Relaxed point defects in ScTiSb (P-62m)

Each is one defect in a periodic cell, named by the atoms that it adds and removes. Nearby atoms may have rearranged, and its site needn't be the most stable one. Unless it was free, the lattice is the bulk crystal's, which may come from another functional.

One Sc vacancy (Sb24Sc23Ti24), relaxed in r2SCAN+rVV10:
71
Lattice="7.34 0 -8.1613 -14.6799 0 0 0 12.6098 0" pbc="T T T"
Sb -3.641 2.08 -8.16
Sb 3.667 2.085 -8.154
Sb -0.022 4.211 -8.157
Sb 7.307 4.217 -8.157
Ti 2.797 7.829 -8.16
Sb -7.324 8.402 -8.159
Sb 3.664 10.517 -8.158
Ti -1.924 6.328 -8.136
Ti -4.55 7.816 -8.139
Ti 6.466 11.093 -8.082
Sb 0.001 0.013 -6.121
Sb -7.241 0.178 -6.121
Sc 1.465 2.54 -6.121
Sc -2.169 3.749 -6.121
Sc 5.147 3.775 -6.121
Sb -3.737 6.206 -6.121
Sc -6.657 6.302 -6.121
Sc 0.731 6.292 -6.121
Sb 3.673 6.302 -6.121
Sc -2.22 8.78 -6.121
Sc 5.143 8.848 -6.121
Sc -5.866 10.136 -6.121
Sc 1.48 10.089 -6.121
Sc -2.935 12.592 -6.121
Sc 4.458 12.603 -6.121
Ti -8.214 11.093 -4.16
Ti -5.515 0.014 -4.07
Ti 1.757 0.016 -4.072
Ti -0.876 1.51 -4.051
Ti -8.257 1.566 -4.056
Sb -3.641 2.08 -4.082
Sb 3.667 2.085 -4.088
Sb -7.373 4.217 -4.085
Sb -0.022 4.211 -4.085
Ti 2.772 4.764 -4.072
Ti -9.257 6.334 -4.071
Ti -1.924 6.328 -4.106
Ti -4.55 7.815 -4.103
Ti 2.797 7.829 -4.082
Sb -7.325 8.402 -4.083
Sb 0.015 8.392 -4.081
Sb -3.664 10.495 -4.081
Sb 3.664 10.517 -4.084
Ti -0.873 11.074 -4.07
Ti -4.6 4.711 -4.032
Sb -7.322 0.003 -2.076
Sc 1.475 2.548 -2.056
Sb 0.018 0.003 -2.005
Sc -5.865 2.548 -2.025
Sc -9.534 3.773 -2.038
Sc -2.194 3.773 -2.043
Sb -11.01 6.312 -2.034
Sc -6.619 6.293 -2.042
Sb -3.671 6.312 -2.047
Sc 0.721 6.293 -2.039
Sc -9.535 8.835 -2.042
Sc -2.195 8.835 -2.039
Sc -5.855 10.081 -2.043
Sc 1.485 10.081 -2.038
Sc -10.267 12.586 -2.041
Sc -2.927 12.586 -2.039
Ti -12.855 0.014 -0.011
Ti -5.583 0.016 -0.009
Ti -8.216 1.51 -0.029
Ti -0.917 1.566 -0.025
Ti -11.94 4.711 -0.049
Ti -4.568 4.764 -0.009
Ti -1.917 6.334 -0.009
Sb -7.325 8.392 0
Sb -11.004 10.495 0
Ti -8.213 11.074 -0.011

One Ti vacancy (Sb24Sc24Ti23, net moment 0.8 μB), relaxed in r2SCAN+rVV10:
71
Lattice="7.34 0 -8.1613 -14.6799 0 0 0 12.6098 0" pbc="T T T"
Sb -3.831 6.028 -6.312
Sc -5.834 2.586 -6.161
Sc -2.247 8.722 -6.175
Sb -7.316 0.031 -6.129
Sc -2.933 0.03 -6.135
Sc 4.415 0.015 -6.116
Sc 1.493 2.515 -6.124
Sc -2.124 3.719 -6.099
Sc 5.148 3.799 -6.128
Sc 0.742 6.325 -6.136
Sc -6.698 6.352 -6.062
Sb 3.694 6.358 -6.082
Sc 5.156 8.856 -6.092
Sc -5.875 10.082 -6.142
Sc 1.486 10.078 -6.106
Sb 0.005 12.594 -6.11
Ti -1.976 6.269 -4.232
Ti -4.553 7.788 -4.231
Ti -8.233 1.55 -4.084
Ti -0.893 1.55 -4.077
Sb -3.683 2.109 -4.084
Sb 3.657 2.109 -4.077
Sb -7.318 4.222 -4.08
Sb 0.022 4.222 -4.082
Ti 2.787 4.791 -4.117
Sb -7.371 8.403 -4.051
Sb -0.031 8.403 -4.11
Sb -10.993 10.501 -4.052
Sb -3.653 10.501 -4.109
Ti -8.222 11.094 -4.104
Ti -0.882 11.094 -4.057
Ti -5.561 12.588 -4.09
Ti 1.779 12.588 -4.071
Ti -4.553 4.791 -4.045
Ti -9.316 6.269 -3.929
Ti 2.787 7.788 -3.93
Sc -9.464 3.719 -2.062
Sb -3.646 6.358 -2.08
Sc 0.642 6.352 -2.099
Sc -2.184 8.856 -2.069
Sc -5.854 10.078 -2.056
Sb -7.335 12.594 -2.052
Sc -10.273 0.03 -2.027
Sc -2.925 0.015 -2.045
Sb 0.024 0.031 -2.032
Sc -5.847 2.515 -2.037
Sc 1.506 2.586 -2
Sc -2.192 3.799 -2.033
Sc -6.598 6.325 -2.026
Sc -9.587 8.722 -1.986
Sc 1.465 10.082 -2.02
Sb -11.171 6.028 -1.849
Ti -12.882 0.021 0
Ti -8.212 1.531 0
Ti -0.887 1.58 0
Sb -10.993 2.148 0
Sb -3.68 2.108 0
Sb -7.29 4.204 0
Sb -14.655 4.271 0
Ti -4.51 4.832 0
Ti -9.188 6.303 0
Ti -1.938 6.301 0
Ti -11.921 7.886 0
Ti -4.531 7.851 0
Sb -7.307 8.428 0
Sb -0.043 8.4 0
Sb -10.98 10.543 0
Sb -3.643 10.527 0
Ti -8.207 11.091 0
Ti -0.876 11.107 0
Ti -5.574 12.589 0

One Sb vacancy (Sb23Sc24Ti24), relaxed in r2SCAN+rVV10:
71
Lattice="7.34 0 -8.1613 -14.6799 0 0 0 12.6098 0" pbc="T T T"
Sb 7.332 4.173 -8.159
Ti -4.562 4.774 -8.159
Ti -1.877 6.305 -8.156
Ti -4.562 7.836 -8.159
Sb 7.332 8.437 -8.159
Ti -5.686 0 -7.607
Ti 6.517 1.391 -7.578
Ti 6.517 11.219 -7.578
Sc -2.928 0 -6.121
Sb -0.005 0 -6.121
Sc 4.23 0 -6.121
Sc 1.457 2.52 -6.121
Sc -5.769 2.647 -6.121
Sc -2.184 3.777 -6.121
Sc 5.141 3.756 -6.121
Sc -6.622 6.305 -6.121
Sb -3.687 6.305 -6.121
Sc 0.72 6.305 -6.121
Sb 3.669 6.305 -6.121
Sc -2.184 8.833 -6.121
Sc 5.141 8.854 -6.121
Sc -5.769 9.963 -6.121
Sc 1.457 10.09 -6.121
Ti -8.163 1.391 -4.664
Ti -8.163 11.219 -4.664
Ti -5.686 0 -4.635
Sb -3.629 2.073 -4.06
Sb 3.66 2.095 -4.069
Sb -7.348 4.173 -4.083
Sb -0.004 4.151 -4.057
Ti -4.562 4.774 -4.083
Ti 2.758 4.801 -4.075
Ti -9.229 6.305 -4.07
Ti -1.877 6.305 -4.086
Ti -4.562 7.836 -4.083
Ti 2.758 7.809 -4.075
Sb -7.348 8.437 -4.083
Sb -0.004 8.459 -4.057
Sb -3.629 10.537 -4.06
Sb 3.66 10.515 -4.069
Ti 1.676 0 -3.953
Ti -0.842 1.416 -3.956
Ti -0.842 11.194 -3.956
Sb -7.353 0 -2.36
Sc -10.269 0 -2.085
Sc -5.856 2.521 -2.103
Sc -9.542 3.776 -2.074
Sb -3.684 6.305 -2.054
Sc -9.542 8.834 -2.074
Sc -5.856 10.088 -2.103
Sc -2.929 0 -1.996
Sc 1.484 2.521 -1.978
Sc -2.202 3.776 -2.006
Sb -11.024 6.305 -2.026
Sc -6.625 6.305 -2.04
Sc 0.714 6.305 -2.04
Sc -2.202 8.834 -2.006
Sc 1.484 10.088 -1.978
Sb -0.013 0 -1.721
Ti -5.664 0 -0.128
Ti -8.182 1.416 -0.125
Ti -8.182 11.194 -0.125
Sb -10.969 2.073 -0.021
Sb -3.68 2.095 -0.012
Sb -7.344 4.151 -0.024
Ti -4.582 4.801 -0.005
Ti -1.889 6.305 -0.011
Ti -4.582 7.809 -0.005
Sb -7.344 8.459 -0.024
Sb -10.969 10.537 -0.021
Sb -3.68 10.515 -0.012
